Relaxed point defects in MnVCo2 (Fm-3m)

Each is one defect in a periodic cell, named by the atoms that it adds and removes. Nearby atoms may have rearranged, and its site needn't be the most stable one. Unless it was free, the lattice is the bulk crystal's, which may come from another functional.

One V vacancy (Co32Mn16V15, net moment 94.5 μB), relaxed in r2SCAN:
63
Lattice="-5.7481 5.7481 -5.7481 5.7481 5.7481 -5.7481 5.7481 -5.7481 -5.7481" pbc="T T T"
V 2.873 2.875 -14.368
Mn 5.74 2.883 -14.373
V 5.741 5.75 -14.371
Mn 2.877 5.757 -14.362
Co 4.318 1.43 -12.925
Co 7.181 1.464 -12.929
Co 4.31 4.316 -12.93
Co 1.434 7.187 -12.929
Mn -0.001 0.008 -11.488
V 2.874 0.003 -11.494
Mn 2.878 2.871 -11.498
V 5.745 2.875 -11.494
Mn 5.74 5.749 -11.488
V 2.874 5.756 -11.495
V -0.001 8.622 -11.489
Mn 2.866 8.619 -11.488
Co 1.433 -1.434 -10.058
Co 4.318 -1.429 -10.066
Co -1.436 1.444 -10.052
Co 4.304 1.444 -10.052
Co 7.177 1.43 -10.066
Co 1.444 4.304 -10.072
Co 4.304 7.184 -10.052
Co 7.181 -1.433 -10.032
Co 1.437 1.457 -10.04
Co -1.429 4.309 -10.045
Co 4.292 4.311 -10.04
Co 1.439 7.178 -10.045
V 2.873 -2.871 -8.621
Mn 5.74 -2.877 -8.614
Mn 2.878 -0.001 -8.626
V 5.745 0.003 -8.622
Mn 0.063 2.934 -8.562
Co 2.857 2.892 -8.605
Mn 5.749 2.871 -8.626
V 0.013 5.735 -8.593
Mn 2.814 5.686 -8.562
Co 7.181 -4.309 -7.182
Co 1.433 -1.433 -7.182
Co 4.31 -1.434 -7.181
Co 7.182 -1.433 -7.181
Co 1.444 1.424 -7.192
Co -1.429 1.452 -7.187
Co 4.292 1.457 -7.185
Co -1.464 4.315 -7.181
Co 4.324 4.304 -7.192
Co 4.297 7.178 -7.187
V 0.013 2.903 -5.761
Mn 2.814 2.934 -5.811
Mn 0.044 5.705 -5.792
V 2.845 5.735 -5.761
Mn 2.877 -2.865 -5.74
V 5.741 -2.874 -5.747
V 2.874 0.002 -5.741
Mn 5.74 0.008 -5.747
Co 1.434 -1.433 -4.31
Co 4.304 1.444 -4.312
Co 1.439 1.452 -4.319
Co 4.297 4.309 -4.319
V 2.872 -2.873 -2.873
V -0.001 0.007 -2.874
Mn 2.866 0.009 -2.877
Co 1.433 -1.433 -1.433

One Mn vacancy (Co32Mn15V16, net moment 90.6 μB), relaxed in r2SCAN:
63
Lattice="-5.7481 5.7481 -5.7481 5.7481 5.7481 -5.7481 5.7481 -5.7481 -5.7481" pbc="T T T"
Co 4.315 4.315 -15.794
Co 4.304 4.304 -12.941
Co 7.178 4.305 -12.941
Co 4.304 7.178 -12.941
Mn 2.86 2.86 -11.507
V 5.746 2.864 -11.504
Mn 8.611 2.869 -11.497
V 2.863 5.746 -11.504
Mn 5.745 5.745 -11.503
Mn 2.869 8.611 -11.497
Co 1.426 1.426 -10.07
Co 4.31 1.441 -10.055
Co 7.186 1.424 -10.072
Co 10.071 1.406 -10.09
Co 1.441 4.31 -10.055
Co 4.303 4.303 -10.085
Co 7.165 4.299 -10.051
Co 1.424 7.186 -10.072
Co 4.298 7.166 -10.051
Co 1.406 10.071 -10.09
V -0.001 0 -8.636
Mn 2.86 -0.011 -8.636
V 5.746 -0.008 -8.632
Mn 8.611 -0.001 -8.627
Mn -0.011 2.86 -8.636
V 2.904 2.904 -8.592
Mn 5.701 2.907 -8.589
V 8.616 2.865 -8.631
V -0.008 5.746 -8.632
Mn 2.907 5.702 -8.589
V 5.699 5.7 -8.557
Mn -0.001 8.611 -8.627
V 2.864 8.616 -8.631
Co 4.315 -4.298 -7.181
Co 4.304 -1.445 -7.192
Co 7.178 -1.445 -7.191
Co 1.441 1.441 -7.186
Co 4.303 1.411 -7.193
Co 7.165 1.445 -7.198
Co -4.298 4.315 -7.181
Co -1.445 4.304 -7.192
Co 1.41 4.303 -7.193
Co -1.445 7.178 -7.191
Co 1.444 7.166 -7.198
V 2.863 -0.008 -5.75
Mn 5.745 -0.007 -5.751
V -0.008 2.864 -5.75
Mn 2.907 2.907 -5.794
V 5.699 2.939 -5.796
Mn -0.007 5.745 -5.751
V 2.938 5.7 -5.796
Co 5.678 5.678 -5.818
V 5.748 -2.888 -5.748
V -2.889 5.748 -5.748
Co 4.304 -1.445 -4.318
Co 1.424 1.424 -4.31
Co 4.298 1.445 -4.33
Co -1.445 4.305 -4.318
Co 1.444 4.299 -4.33
Mn 2.869 -0.001 -2.885
Mn -0.001 2.869 -2.885
V 2.864 2.865 -2.88
Co 1.406 1.406 -1.425

One Co vacancy (Co31Mn16V16, net moment 91.2 μB), relaxed in r2SCAN:
63
Lattice="-5.7481 5.7481 -5.7481 5.7481 5.7481 -5.7481 5.7481 -5.7481 -5.7481" pbc="T T T"
Co 4.323 4.323 -15.813
V 2.877 2.877 -14.371
Co 4.299 1.443 -12.921
Co 1.443 4.299 -12.921
Co 4.313 4.313 -12.936
V 2.844 0.03 -11.467
V 0.03 2.844 -11.467
V 5.749 2.877 -11.499
V 2.877 5.749 -11.499
Mn 5.743 5.743 -11.492
Mn 0.048 0.048 -11.448
Mn 2.826 2.826 -11.448
Co 4.299 -1.425 -10.053
Co 4.335 1.437 -10.059
Co 7.185 1.437 -10.059
Co 10.035 1.437 -10.059
Co -1.425 4.299 -10.053
Co 1.437 4.335 -10.059
Co 4.299 4.299 -10.065
Co 1.437 7.185 -10.059
Co 1.437 10.035 -10.059
V 0.03 0.03 -8.652
Mn 2.826 0.048 -8.67
Mn 0.048 2.826 -8.67
V 2.844 2.844 -8.652
V 2.877 -2.875 -8.619
V 5.749 -0.003 -8.619
Mn 8.617 -0.006 -8.617
V -2.875 2.877 -8.619
Mn 5.753 2.88 -8.617
V -0.003 5.749 -8.619
V 5.745 5.745 -8.623
Mn 2.88 5.753 -8.617
Mn -0.006 8.617 -8.617
Co 4.323 -4.317 -7.173
Co 1.443 -1.425 -7.197
Co 4.313 -1.439 -7.183
Co -1.425 1.443 -7.197
Co 1.437 1.437 -7.161
Co 4.299 1.431 -7.197
Co 7.185 1.437 -7.185
Co -4.317 4.323 -7.173
Co -1.439 4.313 -7.183
Co 1.431 4.299 -7.197
Co 4.309 4.309 -7.187
Co 1.437 7.185 -7.185
Mn 2.869 -2.869 -5.754
Mn 5.743 0.005 -5.754
Mn -2.869 2.869 -5.754
V 5.745 2.873 -5.751
Mn 0.005 5.743 -5.754
V 2.873 5.745 -5.751
V 2.877 -0.003 -5.747
V -0.003 2.877 -5.747
Mn 2.88 2.88 -5.743
Co 1.437 -1.437 -4.311
Co -1.437 1.437 -4.311
Co 1.437 1.437 -4.311
Co 4.311 1.437 -4.311
Co 1.437 4.311 -4.311
Mn 2.88 -0.006 -2.879
Mn -0.006 2.88 -2.879
Co 1.437 1.437 -1.461
